Trigonal KCu3O2 from first principles

KCu3O2 was derived from RbCu3O2 (P-3m1; itself a constructed crystal) by replacing Rb by K.

Structure relaxed by HSE06 in the program VASP. Also run on that structure: LAK (VASP). Relaxed separately: r2SCAN (VASP) and the machine-learned potential MACE-MPA-0.

Computing times, on virtual CPUs of a shared Intel Xeon server
Method | k-points | One run
HSE06 (VASP) | 4×4×4 | 7.4 min on 16 CPUs
r2SCAN (VASP) | 6×6×5 | 4.7 min on 1 CPU
LAK (VASP) | 6×6×5 | 6 min on 1 CPU
TASK (VASP) | 6×6×5 | 20 min on 1 CPU
PBE0-1/3 (VASP) | 3×3×3 | 5.2 min on 2 CPUs
MACE-MPA-0 | n/a | under 1 s on 1 CPU
One run is the wall time to compute the 6-atom cell from scratch, at fixed geometry with those k-points, plus any analysis of its bands, orbitals and charges, which differs between methods. Semilocal runs correct the energies, forces and stresses of HSE06 (VASP) for a coarse k-mesh, and a single run's time leaves them out.

The HSE06 k-mesh is coarse, which can put its gap about 0.05 eV off.

data_KCu3O2
_symmetry_space_group_name_H-M 'P-3m1'
_symmetry_Int_Tables_number 164
_cell_length_a 5.217
_cell_length_b 5.217
_cell_length_c 5.067
_cell_angle_alpha 90
_cell_angle_beta 90
_cell_angle_gamma 120
loop_
_atom_site_label
_atom_site_fract_x
_atom_site_fract_y
_atom_site_fract_z
O1 0.3333 0.6667 0.2927
Cu1 0 0.5 0.5
K1 0 0 0

At 0 K, PBEsol in the program VASP finds a vibration that is very soft or unstable.

Property | Method and value
Band gap (eV) | HSE06 gives 2.75, r2SCAN gives 1.57, LAK gives 1.58
Formation energy (eV/atom) | HSE06 gives −0.762, r2SCAN gives −0.779, MACE-MPA-0 gives −0.791
Volume per atom (Å³) | HSE06 gives 19.90, r2SCAN gives 18.20, MACE-MPA-0 gives 19.39
Bulk modulus (GPa) | MACE-MPA-0 gives 34
Harmonic-mean electron mass (m_e) | r2SCAN gives 1.148
Harmonic-mean hole mass (m_e) | r2SCAN gives 0.84
Shear modulus (GPa) | MACE-MPA-0 gives 10
Debye temperature from elasticity (K) | MACE-MPA-0 gives 209

In HSE06 the gap is indirect; the valence edge is mainly Cu d. PBE0-1/3 typically makes a semiconductor's gap 1.1 eV too wide. The hybrid PBE0-1/3 in the program VASP disagrees on the band gap, giving 4.14 eV.